Relaxed structures: I41/amd TbPO4(100) on Fm-3m ThO2(111)

2 cells of TbPO4(100) on 6 of ThO2(111), with [010] along [1-21]; the film is strained by −0.5% and −1.8% in the plane and +1.0% along its normal. The learned potential PET-MAD placed the film on the substrate, for up to three pairs of terminations. DFT then relaxed up to 6 Å on each side of the interface, with the rest of the substrate held and the rest of the film rigid, and the same atoms of each slab alone.

The interface (168 O, 24 P, 24 Tb and 36 Th atoms), relaxed in r2SCAN+rVV10:
252
Lattice="0 6.8458 0 -11.8573 0 0 0 0 51.84" pbc="T T F"
O -7.91 0.001 6.562
O -3.957 0.001 6.562
O -0.005 0.001 6.562
O -9.886 3.424 6.562
O -5.933 3.424 6.562
O -1.981 3.424 6.562
Th -9.884 1.14 7.298
Th -5.931 1.14 7.298
Th -1.979 1.14 7.298
Th -7.908 4.563 7.298
Th -3.955 4.563 7.298
Th -0.003 4.563 7.298
O -7.906 2.284 8.138
O -3.954 2.284 8.138
O -0.001 2.284 8.138
O -9.882 5.707 8.138
O -5.93 5.707 8.138
O -1.977 5.707 8.138
O -9.881 1.141 9.649
O -5.928 1.141 9.649
O -1.976 1.141 9.649
O -7.905 4.563 9.649
O -3.952 4.563 9.649
O 0 4.563 9.649
Th -7.907 2.282 10.467
Th -3.955 2.282 10.467
Th -0.002 2.282 10.467
Th -9.883 5.705 10.467
Th -5.931 5.705 10.467
Th -1.978 5.705 10.467
O -7.905 0 11.283
O -3.952 0 11.283
O 0 0 11.283
O -9.881 3.423 11.283
O -5.929 3.423 11.283
O -1.976 3.423 11.283
O -7.905 2.282 12.897
O -3.952 2.282 12.897
O 0 2.282 12.897
O -9.881 5.705 12.897
O -5.929 5.705 12.897
O -1.976 5.705 12.897
Th -7.905 0 13.704
Th -3.952 0 13.704
Th 0 0 13.704
Th -9.881 3.423 13.704
Th -5.929 3.423 13.704
Th -1.976 3.423 13.704
O -9.881 1.141 14.511
O -5.929 1.141 14.511
O -1.976 1.141 14.511
O -7.905 4.564 14.511
O -3.952 4.564 14.511
O 0 4.564 14.511
O -7.905 0 16.124
O -3.952 0 16.124
O 0 0 16.124
O -9.881 3.423 16.124
O -5.929 3.423 16.124
O -1.976 3.423 16.124
Th -9.881 1.141 16.931
Th -5.929 1.141 16.931
Th -1.976 1.141 16.931
Th -7.905 4.564 16.931
Th -3.952 4.564 16.931
Th 0 4.564 16.931
O -7.905 2.282 17.738
O -3.952 2.282 17.738
O 0 2.282 17.738
O -9.881 5.705 17.738
O -5.929 5.705 17.738
O -1.976 5.705 17.738
O -5.913 1.143 19.348
O -1.976 1.127 19.33
O -7.902 4.55 19.331
O -3.964 4.566 19.348
O -9.888 1.15 19.372
O -11.846 4.575 19.372
Th -3.94 2.285 20.133
Th -5.936 5.707 20.134
Th -7.915 2.267 20.164
Th -0.019 2.302 20.175
Th -9.857 5.726 20.175
Th -1.959 5.691 20.164
O -2.015 3.379 20.906
O -7.859 6.802 20.908
O -3.9 0.001 20.993
O -0.05 0.038 21.018
O -5.976 3.428 20.995
O -9.825 3.454 21.014
O -3.989 2.409 22.531
O -0.02 2.591 22.535
O -5.883 5.832 22.541
O -9.853 6.012 22.525
O -7.938 2.034 22.596
O -1.917 5.455 22.594
Th -5.952 3.408 23.336
Th -3.915 6.831 23.333
Th -2.047 3.326 23.387
Th -9.858 3.362 23.407
Th -7.828 6.748 23.389
Th -0.01 6.783 23.414
O -1.979 1.041 23.505
O -7.892 4.464 23.508
O -5.591 1.24 24.365
O -4.24 4.654 24.358
O -10.677 1.412 24.625
O -10.999 4.849 24.637
O -7.842 1.61 25.504
O -1.969 5.03 25.501
O -1.7 2.199 25.651
O -8.102 5.632 25.657
O -3.537 0.534 26.326
O -6.273 3.96 26.326
Tb -5.718 1.656 26.633
Tb -4.092 5.076 26.63
P -2.691 1.775 26.733
O -9.543 3.02 26.678
P -7.115 5.202 26.738
O -0.271 6.441 26.682
Tb -11.566 1.821 26.769
P -8.649 1.765 26.794
Tb -10.101 5.247 26.767
P -1.162 5.183 26.793
O -3.763 2.875 26.87
O -6.041 6.299 26.883
O -9.598 0.602 27.072
O -0.212 4.023 27.072
O -7.612 1.869 27.927
O -2.2 5.285 27.925
O -1.837 1.58 27.979
O -7.972 5.002 27.981
O -5.102 1.633 28.977
O -11.069 1.757 29.015
O -4.703 5.051 28.976
O -10.594 5.178 29.014
O -9.149 0.51 30.184
O -3.22 0.476 30.247
P -10.105 1.715 30.21
Tb -7.122 1.694 30.209
P -4.178 1.675 30.202
Tb -1.213 1.7 30.227
O -9.147 2.913 30.221
O -3.228 2.887 30.198
O -0.655 3.933 30.188
P -11.557 5.138 30.209
Tb -8.592 5.123 30.228
P -5.627 5.099 30.202
Tb -2.684 5.116 30.209
O -6.578 6.311 30.192
O -0.66 6.336 30.215
O -6.584 3.899 30.252
O -11.045 1.694 31.422
O -5.117 1.694 31.422
O -10.617 5.125 31.422
O -4.689 5.125 31.422
O -7.653 1.697 32.482
O -1.724 1.697 32.482
O -8.081 5.122 32.483
O -2.153 5.122 32.483
O -9.563 0.5 33.692
O -3.635 0.5 33.692
Tb -11.571 1.698 33.69
P -8.603 1.698 33.689
Tb -5.643 1.698 33.69
P -2.674 1.698 33.689
O -9.564 2.896 33.687
O -3.635 2.896 33.687
O -6.17 3.922 33.687
O -0.242 3.922 33.687
Tb -10.091 5.121 33.689
P -7.131 5.121 33.69
Tb -4.163 5.121 33.689
P -1.202 5.121 33.69
O -6.172 6.32 33.692
O -0.243 6.32 33.692
O -7.653 1.702 34.897
O -1.724 1.702 34.897
O -8.081 5.117 34.897
O -2.152 5.117 34.897
O -11.046 1.699 35.958
O -5.117 1.699 35.958
O -10.617 5.12 35.957
O -4.688 5.12 35.957
O -9.135 0.499 37.163
O -3.206 0.499 37.163
P -10.095 1.698 37.166
Tb -7.127 1.698 37.165
P -4.167 1.698 37.166
Tb -1.198 1.698 37.165
O -9.136 2.897 37.168
O -3.207 2.897 37.168
O -6.599 3.923 37.167
O -0.67 3.923 37.167
P -11.567 5.121 37.165
Tb -8.607 5.121 37.165
P -5.638 5.121 37.165
Tb -2.678 5.121 37.165
O -6.599 6.319 37.162
O -0.671 6.319 37.162
O -11.045 1.694 38.373
O -5.117 1.694 38.373
O -10.617 5.125 38.373
O -4.689 5.125 38.373
O -7.653 1.697 39.433
O -1.724 1.697 39.433
O -8.081 5.122 39.434
O -2.153 5.122 39.434
O -9.545 0.493 40.635
O -3.617 0.493 40.635
Tb -11.555 1.699 40.642
P -8.596 1.698 40.64
Tb -5.626 1.699 40.642
P -2.667 1.698 40.64
O -9.546 2.904 40.63
O -3.617 2.904 40.63
O -6.188 3.915 40.632
O -0.259 3.915 40.632
Tb -10.108 5.122 40.642
P -7.139 5.12 40.641
Tb -4.179 5.122 40.642
P -1.21 5.12 40.641
O -6.19 6.327 40.637
O -0.261 6.327 40.637
O -7.647 1.702 41.85
O -1.718 1.702 41.85
O -8.089 5.118 41.85
O -2.16 5.118 41.85
O -10.956 1.7 42.874
O -5.027 1.7 42.874
O -10.707 5.119 42.874
O -4.779 5.119 42.874
Tb -7.047 1.699 44.042
Tb -1.119 1.699 44.042
Tb -8.689 5.121 44.044
Tb -2.761 5.121 44.044
O -9.084 0.511 44.181
O -3.156 0.511 44.181
P -10.082 1.698 44.169
P -4.153 1.698 44.169
O -9.085 2.886 44.185
O -3.157 2.886 44.185
O -6.651 3.934 44.184
O -0.722 3.934 44.184
P -11.582 5.121 44.169
P -5.654 5.121 44.169
O -6.65 6.308 44.18
O -0.722 6.308 44.18
O -11.083 1.696 45.296
O -5.154 1.696 45.296
O -10.583 5.123 45.297
O -4.654 5.123 45.297

The strained slab of I41/amd TbPO4(100) alone (96 O, 24 P and 24 Tb atoms), relaxed in r2SCAN+rVV10:
144
Lattice="0 6.8458 0 -11.8573 0 0 0 0 33.6" pbc="T T F"
O -7.465 1.649 6.91
O -1.536 1.649 6.911
O -7.96 5.072 6.91
O -2.031 5.072 6.91
O -9.455 0.461 8.028
O -3.527 0.461 8.029
P -8.459 1.649 8.042
P -2.53 1.649 8.042
O -9.455 2.837 8.028
O -3.527 2.837 8.028
O -5.969 3.884 8.028
O -0.04 3.884 8.028
P -6.965 5.072 8.042
P -1.037 5.072 8.042
O -5.969 6.26 8.028
O -0.041 6.26 8.028
Tb -11.49 1.649 8.164
Tb -5.561 1.649 8.164
Tb -9.863 5.072 8.164
Tb -3.934 5.072 8.164
O -7.591 1.65 9.34
O -1.662 1.65 9.34
O -7.833 5.071 9.34
O -1.905 5.071 9.34
O -10.898 1.65 10.37
O -4.97 1.65 10.37
O -10.454 5.072 10.37
O -4.526 5.072 10.37
O -9.002 0.442 11.586
O -3.074 0.442 11.586
P -9.952 1.648 11.584
Tb -6.991 1.649 11.583
P -4.023 1.648 11.584
Tb -1.062 1.649 11.583
O -9.004 2.857 11.589
O -3.075 2.857 11.589
O -6.42 3.865 11.589
O -0.491 3.865 11.589
P -11.401 5.073 11.584
Tb -8.433 5.072 11.583
P -5.472 5.073 11.584
Tb -2.504 5.072 11.583
O -6.421 6.28 11.586
O -0.493 6.28 11.586
O -10.89 1.645 12.794
O -4.961 1.645 12.794
O -10.462 5.076 12.794
O -4.533 5.076 12.794
O -7.497 1.648 13.854
O -1.569 1.648 13.854
O -7.926 5.074 13.855
O -1.997 5.074 13.855
O -9.408 0.452 15.065
O -3.479 0.452 15.065
Tb -11.416 1.649 15.062
P -8.447 1.65 15.062
Tb -5.487 1.649 15.062
P -2.519 1.65 15.062
O -9.408 2.848 15.059
O -3.48 2.848 15.059
O -6.015 3.874 15.06
O -0.086 3.874 15.06
Tb -9.936 5.073 15.062
P -6.976 5.072 15.063
Tb -4.007 5.073 15.062
P -1.047 5.072 15.063
O -6.016 6.271 15.065
O -0.088 6.271 15.065
O -7.498 1.653 16.27
O -1.569 1.653 16.27
O -7.926 5.068 16.27
O -1.997 5.068 16.27
O -10.89 1.651 17.331
O -4.962 1.651 17.331
O -10.462 5.071 17.33
O -4.533 5.071 17.33
O -8.979 0.451 18.535
O -3.051 0.451 18.535
P -9.94 1.649 18.538
Tb -6.972 1.65 18.537
P -4.012 1.649 18.538
Tb -1.043 1.65 18.537
O -8.981 2.849 18.54
O -3.052 2.849 18.54
O -6.444 3.874 18.54
O -0.515 3.874 18.54
P -11.412 5.073 18.537
Tb -8.452 5.072 18.538
P -5.483 5.073 18.537
Tb -2.523 5.072 18.538
O -6.444 6.271 18.535
O -0.515 6.271 18.535
O -10.89 1.645 19.745
O -4.961 1.645 19.745
O -10.462 5.076 19.745
O -4.533 5.076 19.745
O -7.497 1.648 20.805
O -1.569 1.648 20.805
O -7.926 5.074 20.806
O -1.997 5.074 20.806
O -9.39 0.444 22.008
O -3.462 0.444 22.008
Tb -11.4 1.65 22.015
P -8.441 1.65 22.012
Tb -5.471 1.65 22.015
P -2.512 1.65 22.012
O -9.391 2.855 22.003
O -3.462 2.855 22.003
O -6.033 3.867 22.005
O -0.104 3.867 22.005
Tb -9.953 5.073 22.014
P -6.983 5.072 22.014
Tb -4.024 5.073 22.014
P -1.055 5.072 22.014
O -6.035 6.278 22.009
O -0.106 6.278 22.009
O -7.492 1.653 23.222
O -1.563 1.653 23.222
O -7.934 5.069 23.223
O -2.005 5.069 23.223
O -10.801 1.651 24.247
O -4.872 1.651 24.247
O -10.552 5.071 24.247
O -4.623 5.071 24.247
Tb -6.892 1.65 25.415
Tb -0.963 1.65 25.415
Tb -8.534 5.072 25.417
Tb -2.605 5.072 25.417
P -9.927 1.65 25.542
P -3.998 1.65 25.542
P -11.427 5.072 25.541
P -5.498 5.072 25.541
O -8.929 0.462 25.553
O -3 0.462 25.553
O -8.93 2.838 25.558
O -3.002 2.838 25.558
O -6.495 3.885 25.557
O -0.567 3.885 25.557
O -6.495 6.26 25.553
O -0.566 6.26 25.553
O -10.927 1.647 26.669
O -4.999 1.647 26.669
O -10.428 5.074 26.669
O -4.499 5.074 26.669
